Relaxed structures from a DFT study of a stack of SiO2 on diamond(111)

They can include metastable forms and reference structures, such as a clean host or a free molecule. Learned potentials proposed many of the starting structures, and made any amorphous part.

A periodic cell (C200H4O66Si24), relaxed in r2SCAN:
294
Lattice="10.0686 0 0 1.2586 10.8996 0 0.5318 0.5294 20.6019" pbc="T T T"
C 0.136 0.13 0.698
C 2.665 0.126 0.713
C 5.168 0.11 0.666
C 7.688 0.123 0.689
C 1.391 2.316 0.71
C 3.912 2.31 0.679
C 6.427 2.302 0.684
C 8.963 2.307 0.733
C 2.639 4.503 0.726
C 5.166 4.494 0.697
C 7.695 4.478 0.693
C 10.201 4.483 0.75
C 8.931 6.642 0.733
C 1.376 6.658 0.681
C 3.897 6.686 0.723
C 6.423 6.676 0.709
C 5.166 8.845 0.733
C 7.675 8.833 0.707
C 10.197 8.839 0.676
C 2.659 8.853 0.685
C 2.655 1.581 1.212
C 5.168 1.574 1.171
C 7.689 1.575 1.216
C 10.209 1.58 1.223
C 1.384 3.766 1.248
C 3.91 3.765 1.212
C 6.425 3.759 1.201
C 8.952 3.761 1.246
C 2.64 5.95 1.212
C 5.163 5.945 1.237
C 7.676 5.931 1.213
C 10.198 5.927 1.242
C 1.393 8.119 1.184
C 3.91 8.13 1.228
C 6.418 8.121 1.23
C 8.937 8.112 1.215
C 2.654 10.301 1.23
C 5.173 10.293 1.217
C 7.684 10.295 1.218
C 10.202 10.295 1.19
C 5.167 1.577 2.74
C 1.392 8.119 2.747
C 10.202 10.294 2.747
C 2.654 1.582 2.759
C 7.684 1.576 2.757
C 10.207 1.578 2.764
C 1.393 3.758 2.777
C 3.91 3.76 2.758
C 6.424 3.758 2.754
C 8.94 3.759 2.775
C 2.643 5.945 2.76
C 5.165 5.94 2.769
C 7.678 5.933 2.761
C 10.203 5.941 2.773
C 3.903 8.124 2.766
C 6.427 8.118 2.766
C 8.943 8.118 2.759
C 2.652 10.3 2.765
C 5.173 10.304 2.76
C 7.684 10.299 2.759
C 8.944 0.849 3.268
C 1.394 0.854 3.277
C 3.912 0.855 3.27
C 6.425 0.852 3.267
C 2.652 3.033 3.28
C 5.167 3.03 3.265
C 7.682 3.03 3.276
C 10.202 3.031 3.286
C 1.391 5.215 3.286
C 3.905 5.214 3.274
C 6.422 5.21 3.277
C 8.94 5.212 3.282
C 2.647 7.396 3.274
C 5.165 7.395 3.279
C 7.683 7.39 3.275
C 10.203 7.394 3.274
C 1.391 9.571 3.266
C 3.91 9.576 3.278
C 6.427 9.573 3.277
C 8.944 9.571 3.27
C 8.942 0.85 4.812
C 1.393 0.853 4.817
C 3.911 0.856 4.816
C 6.424 0.853 4.813
C 2.652 3.033 4.822
C 5.166 3.03 4.814
C 7.681 3.03 4.816
C 10.201 3.03 4.822
C 1.393 5.214 4.822
C 3.906 5.212 4.816
C 6.423 5.211 4.816
C 8.941 5.213 4.818
C 2.648 7.394 4.816
C 5.166 7.393 4.817
C 7.685 7.392 4.815
C 10.204 7.395 4.817
C 1.391 9.572 4.811
C 3.91 9.575 4.817
C 6.427 9.574 4.815
C 8.945 9.573 4.814
C 1.392 2.305 5.334
C 3.908 2.307 5.336
C 6.424 2.304 5.331
C 8.94 2.301 5.33
C 2.651 4.487 5.336
C 5.164 4.484 5.329
C 7.681 4.485 5.328
C 10.201 4.486 5.331
C 1.393 6.668 5.334
C 3.906 6.665 5.33
C 6.425 6.667 5.329
C 8.944 6.666 5.329
C 2.648 8.847 5.327
C 5.169 8.847 5.329
C 7.686 8.848 5.327
C 10.204 8.846 5.33
C 3.909 11.029 5.331
C 6.427 11.028 5.33
C 8.942 11.025 5.328
C 11.459 11.025 5.326
C 1.39 2.305 6.875
C 3.906 2.307 6.884
C 6.423 2.303 6.875
C 8.939 2.302 6.871
C 2.651 4.488 6.88
C 5.164 4.485 6.872
C 7.682 4.486 6.864
C 10.201 4.487 6.867
C 1.394 6.667 6.877
C 3.908 6.665 6.872
C 6.428 6.667 6.869
C 8.945 6.665 6.867
C 2.649 8.847 6.867
C 5.17 8.848 6.866
C 7.687 8.848 6.867
C 10.206 8.845 6.873
C 3.908 11.028 6.872
C 6.425 11.027 6.871
C 8.941 11.025 6.875
C 11.459 11.025 6.867
C 2.644 1.58 7.398
C 5.164 1.579 7.394
C 7.679 1.575 7.395
C 10.199 1.576 7.386
C 1.391 3.761 7.383
C 3.905 3.762 7.4
C 6.424 3.759 7.379
C 8.94 3.757 7.373
C 2.649 5.941 7.399
C 5.17 5.937 7.384
C 7.682 5.94 7.38
C 10.206 5.94 7.383
C 1.397 8.117 7.395
C 3.907 8.119 7.373
C 6.434 8.126 7.382
C 8.945 8.118 7.377
C 2.647 10.301 7.381
C 5.169 10.301 7.38
C 7.682 10.301 7.39
C 10.202 10.297 7.386
C 5.159 1.58 8.94
C 10.196 1.577 8.93
C 1.387 3.761 8.917
C 6.426 3.76 8.913
C 8.94 3.765 8.901
C 5.177 5.941 8.926
C 7.692 5.935 8.922
C 10.198 5.934 8.923
C 3.912 8.131 8.9
C 6.437 8.126 8.926
C 8.947 8.115 8.91
C 2.655 10.294 8.918
C 5.158 10.296 8.914
C 7.681 10.3 8.941
C 10.201 10.296 8.928
C 2.64 1.58 8.953
C 7.679 1.577 8.951
C 3.905 3.762 8.958
C 2.648 5.942 8.957
C 1.4 8.114 8.954
C 3.889 0.849 9.443
C 5.161 3.033 9.449
C 7.696 3.036 9.429
C 10.184 3.034 9.418
C 6.438 5.216 9.445
C 8.943 5.209 9.408
C 5.184 7.412 9.397
C 7.69 7.382 9.442
C 10.208 7.379 9.443
C 1.399 9.564 9.447
C 3.909 9.572 9.405
C 8.942 9.572 9.433
C 1.386 0.844 9.458
C 6.418 0.854 9.471
C 8.935 0.851 9.452
C 2.641 3.034 9.469
C 1.379 5.215 9.456
C 3.913 5.218 9.46
C 2.667 7.403 9.467
C 6.416 9.575 9.456
H 8.942 5.2 10.493
H 3.909 9.566 10.49
O 3.827 0.826 10.848
O 7.746 3.058 10.833
O 10.129 3.05 10.817
O 5.23 7.476 10.777
O 8.945 9.577 10.844
O 1.397 0.81 10.887
O 8.915 0.846 10.859
O 6.401 0.856 10.9
O 2.627 3.039 10.889
O 5.158 3.028 10.864
O 1.325 5.221 10.883
O 3.933 5.232 10.886
O 6.486 5.216 10.877
O 7.709 7.337 10.861
O 10.212 7.333 10.856
O 2.717 7.457 10.9
O 1.435 9.537 10.863
O 6.369 9.572 10.887
Si 1.321 3.736 11.523
Si 6.46 3.721 11.503
Si 4.031 6.724 11.496
Si 8.967 8.112 11.5
Si 11.421 10.999 11.535
Si 6.356 11.049 11.552
O 4.46 6.803 13.024
O 1.072 3.64 13.091
O 6.539 3.601 13.086
O 9.024 8.264 13.082
O 11.327 10.932 13.126
O 6.189 11.094 13.152
O 7.173 6.784 14.092
Si 5.548 6.564 14.197
Si 5.836 3.626 14.541
Si 8.482 7.704 14.488
Si 4.902 0.785 14.674
O 4.764 2.413 14.662
Si 0.829 3.33 14.651
O 5.154 5.074 14.701
Si 11.502 11.143 14.719
O 0.749 1.743 14.946
O 9.5 3.925 15.22
O 9.747 6.934 15.18
O 6.361 0.555 15.297
O 2.102 4.053 15.336
O 5.128 7.639 15.296
O 2.563 10.134 15.285
O 8.173 8.936 15.506
O 10.123 10.824 15.511
O 5.027 10.958 15.589
O 6.968 3.6 15.68
Si 8.627 10.425 16
Si 8.336 4.123 16.331
Si 3.761 10.271 16.36
O 3.19 6.289 16.508
Si 2.366 4.909 16.676
Si 9.843 6.465 16.739
Si 4.41 7.335 16.693
O 8.411 5.673 16.877
O 3.987 8.837 17.096
O 10.96 5.367 17.169
O 10.258 7.765 17.645
O 8.426 10.605 17.601
O 3.273 11.153 17.635
O 8.468 3.248 17.676
O 3.105 3.858 17.666
O 5.51 6.655 17.67
Si 8.289 3.492 19.243
Si 3.178 3.62 19.245
Si 10.629 7.863 19.221
Si 8.258 10.772 19.19
Si 3.206 10.897 19.221
Si 5.668 6.532 19.253
O 5.685 0.579 19.835
O 1.868 7.139 19.848
O 10.711 9.353 19.842
O 0.663 0.675 19.894
O 3.243 0.651 19.908
O 8.232 0.652 19.875
O 6.966 2.821 19.87
O 9.564 2.846 19.944
O 1.896 2.887 19.89
O 4.449 2.855 19.86
O 5.692 5.041 19.869
O 8.279 4.993 19.865
O 3.126 5.073 19.925
O 9.431 7.101 19.944
O 4.418 7.276 19.923
O 6.942 7.258 19.894
O 8.178 9.326 19.895
O 3.24 9.399 19.857
H 5.698 9.372 20.249
H 10.733 5.009 20.267

A periodic cell (C200H4O66Si24), relaxed in HSE06:
294
Lattice="10.0686 0 0 1.2586 10.8996 0 0.5318 0.5294 20.6019" pbc="T T T"
C 0.136 0.129 0.712
C 2.664 0.126 0.729
C 5.168 0.11 0.68
C 7.686 0.122 0.704
C 1.39 2.316 0.727
C 3.909 2.312 0.695
C 6.427 2.303 0.699
C 8.961 2.307 0.747
C 2.638 4.502 0.744
C 5.164 4.496 0.713
C 7.694 4.477 0.711
C 1.374 6.658 0.7
C 3.896 6.686 0.743
C 6.42 6.676 0.727
C 7.674 8.833 0.723
C 10.196 8.836 0.692
C 2.659 8.853 0.702
C 10.2 4.483 0.772
C 8.93 6.642 0.752
C 5.165 8.844 0.754
C 2.654 1.581 1.229
C 5.167 1.574 1.186
C 7.687 1.574 1.23
C 10.208 1.579 1.237
C 3.909 3.766 1.228
C 6.423 3.76 1.217
C 2.638 5.949 1.23
C 7.674 5.93 1.231
C 1.392 8.118 1.202
C 3.908 8.13 1.247
C 6.418 8.121 1.247
C 8.936 8.111 1.232
C 2.653 10.301 1.246
C 5.173 10.294 1.233
C 7.684 10.294 1.233
C 10.202 10.294 1.204
C 1.384 3.766 1.265
C 8.95 3.761 1.262
C 5.161 5.946 1.254
C 10.197 5.928 1.261
C 5.167 1.577 2.748
C 2.653 1.582 2.769
C 7.683 1.575 2.766
C 10.206 1.578 2.773
C 1.393 3.758 2.789
C 3.909 3.76 2.768
C 6.423 3.758 2.764
C 8.939 3.758 2.786
C 2.642 5.945 2.772
C 5.164 5.941 2.781
C 7.677 5.932 2.772
C 10.202 5.941 2.785
C 1.391 8.119 2.757
C 3.902 8.124 2.777
C 6.427 8.118 2.777
C 8.942 8.118 2.77
C 2.651 10.3 2.775
C 5.172 10.305 2.77
C 7.683 10.298 2.768
C 10.201 10.294 2.755
C 8.943 0.849 3.275
C 1.394 0.854 3.284
C 3.911 0.856 3.278
C 6.424 0.852 3.274
C 2.652 3.033 3.289
C 5.166 3.03 3.273
C 7.681 3.03 3.283
C 10.201 3.03 3.293
C 1.39 5.214 3.295
C 3.904 5.214 3.283
C 6.421 5.21 3.285
C 8.939 5.212 3.291
C 2.646 7.396 3.283
C 5.164 7.395 3.288
C 7.682 7.39 3.283
C 10.202 7.394 3.283
C 1.39 9.571 3.274
C 3.91 9.576 3.286
C 6.426 9.574 3.284
C 8.944 9.571 3.277
C 8.942 0.849 4.813
C 1.392 0.854 4.819
C 3.91 0.856 4.818
C 6.424 0.853 4.814
C 2.652 3.033 4.825
C 5.166 3.03 4.817
C 7.68 3.029 4.819
C 10.2 3.03 4.824
C 1.393 5.214 4.826
C 3.905 5.212 4.819
C 6.423 5.21 4.819
C 8.941 5.213 4.821
C 2.647 7.394 4.819
C 5.166 7.393 4.82
C 7.685 7.392 4.818
C 10.203 7.395 4.819
C 1.39 9.572 4.813
C 3.91 9.576 4.82
C 6.427 9.574 4.818
C 8.944 9.573 4.816
C 1.391 2.305 5.334
C 3.908 2.307 5.337
C 6.423 2.303 5.331
C 8.939 2.301 5.33
C 2.651 4.487 5.337
C 5.163 4.484 5.329
C 7.681 4.485 5.328
C 10.201 4.486 5.331
C 1.393 6.668 5.335
C 3.906 6.664 5.33
C 6.424 6.667 5.329
C 8.943 6.666 5.329
C 2.648 8.847 5.327
C 5.169 8.847 5.329
C 7.686 8.848 5.327
C 10.204 8.846 5.33
C 3.909 11.029 5.331
C 6.427 11.028 5.329
C 8.941 11.025 5.328
C 11.459 11.025 5.326
C 1.39 2.305 6.87
C 3.905 2.307 6.879
C 6.423 2.303 6.869
C 8.939 2.301 6.866
C 2.651 4.488 6.875
C 5.164 4.484 6.866
C 7.683 4.485 6.858
C 10.201 4.486 6.861
C 1.394 6.667 6.871
C 3.908 6.664 6.867
C 6.428 6.668 6.863
C 8.945 6.665 6.862
C 2.649 8.847 6.861
C 5.17 8.848 6.861
C 7.687 8.849 6.862
C 10.206 8.845 6.868
C 3.908 11.028 6.867
C 6.426 11.028 6.866
C 8.941 11.024 6.869
C 11.459 11.025 6.861
C 2.644 1.58 7.391
C 5.164 1.579 7.386
C 7.679 1.574 7.387
C 10.199 1.576 7.379
C 1.391 3.76 7.375
C 3.905 3.762 7.394
C 6.424 3.759 7.37
C 8.941 3.756 7.364
C 2.65 5.941 7.392
C 5.17 5.936 7.376
C 7.682 5.94 7.372
C 10.206 5.94 7.375
C 1.397 8.117 7.388
C 3.907 8.119 7.365
C 6.434 8.126 7.374
C 8.946 8.118 7.369
C 2.647 10.301 7.372
C 5.17 10.301 7.372
C 7.682 10.301 7.382
C 10.202 10.297 7.378
C 2.64 1.58 8.941
C 5.159 1.58 8.927
C 7.68 1.576 8.937
C 10.196 1.577 8.918
C 1.387 3.761 8.905
C 3.905 3.762 8.946
C 6.427 3.76 8.898
C 8.941 3.764 8.887
C 2.649 5.942 8.943
C 5.177 5.941 8.913
C 7.692 5.935 8.907
C 10.199 5.934 8.908
C 1.401 8.114 8.94
C 3.914 8.13 8.886
C 6.438 8.126 8.912
C 8.947 8.115 8.896
C 2.654 10.294 8.904
C 5.159 10.297 8.901
C 7.681 10.3 8.928
C 10.201 10.295 8.914
C 1.385 0.843 9.445
C 3.89 0.848 9.43
C 8.936 0.85 9.437
C 5.163 3.033 9.434
C 7.696 3.035 9.412
C 10.185 3.034 9.406
C 1.38 5.215 9.442
C 3.914 5.219 9.448
C 6.439 5.215 9.43
C 8.944 5.209 9.389
C 5.185 7.412 9.381
C 7.691 7.382 9.427
C 10.208 7.379 9.428
C 1.4 9.564 9.431
C 3.91 9.572 9.387
C 6.416 9.576 9.442
C 8.943 9.571 9.419
C 6.417 0.853 9.457
C 2.64 3.035 9.457
C 2.67 7.403 9.454
H 8.942 5.2 10.473
H 3.91 9.566 10.47
O 3.829 0.825 10.826
O 8.919 0.843 10.836
O 5.163 3.029 10.84
O 7.747 3.056 10.806
O 10.132 3.053 10.799
O 7.713 7.338 10.836
O 10.21 7.332 10.831
O 5.232 7.477 10.754
O 1.436 9.537 10.838
O 8.945 9.572 10.822
O 1.393 0.807 10.864
O 6.398 0.854 10.875
O 2.622 3.043 10.868
O 1.325 5.221 10.857
O 3.936 5.238 10.862
O 6.488 5.21 10.851
O 2.725 7.455 10.877
O 6.369 9.578 10.862
Si 1.32 3.743 11.506
Si 6.465 3.718 11.479
Si 4.037 6.727 11.478
Si 8.968 8.11 11.48
Si 11.421 10.995 11.515
Si 6.356 11.051 11.534
O 4.475 6.809 13.005
O 6.553 3.589 13.06
O 1.076 3.667 13.078
O 9.031 8.254 13.062
O 11.326 10.918 13.107
O 6.195 11.099 13.136
O 7.181 6.802 14.08
Si 5.561 6.563 14.179
Si 5.86 3.619 14.518
Si 8.491 7.715 14.476
O 4.783 2.413 14.641
Si 0.833 3.335 14.635
Si 4.888 0.784 14.661
O 5.183 5.068 14.664
Si 11.483 11.15 14.699
O 0.737 1.747 14.9
O 9.516 3.924 15.231
O 9.752 6.952 15.182
O 6.325 0.541 15.323
O 2.112 4.028 15.339
O 5.14 7.616 15.296
O 2.53 10.149 15.3
O 8.189 8.946 15.494
O 10.099 10.856 15.491
O 4.992 10.97 15.56
O 6.99 3.598 15.657
Si 8.619 10.432 16.008
Si 8.345 4.124 16.333
Si 3.745 10.274 16.355
O 3.217 6.259 16.501
Si 2.373 4.894 16.672
Si 9.851 6.471 16.735
Si 4.415 7.325 16.689
O 8.424 5.675 16.867
O 10.973 5.377 17.145
O 3.973 8.828 17.062
O 8.433 10.601 17.615
O 8.45 3.268 17.693
O 3.087 3.855 17.69
O 5.504 6.676 17.697
O 10.259 7.75 17.67
O 3.287 11.134 17.655
Si 10.625 7.857 19.246
Si 8.259 10.77 19.207
Si 3.21 10.893 19.242
Si 8.285 3.497 19.263
Si 3.171 3.622 19.269
Si 5.662 6.539 19.278
O 3.242 0.649 19.933
O 5.689 0.576 19.859
O 8.228 0.648 19.898
O 0.668 0.671 19.915
O 6.967 2.825 19.895
O 1.896 2.889 19.919
O 4.441 2.859 19.885
O 5.689 5.05 19.895
O 8.276 4.991 19.895
O 1.861 7.139 19.879
O 6.936 7.259 19.922
O 8.178 9.328 19.919
O 10.71 9.345 19.869
O 3.24 9.401 19.885
O 9.558 2.849 19.964
O 3.123 5.071 19.952
O 9.43 7.1 19.971
O 4.416 7.277 19.953
H 10.732 5.009 20.29
H 5.697 9.371 20.272
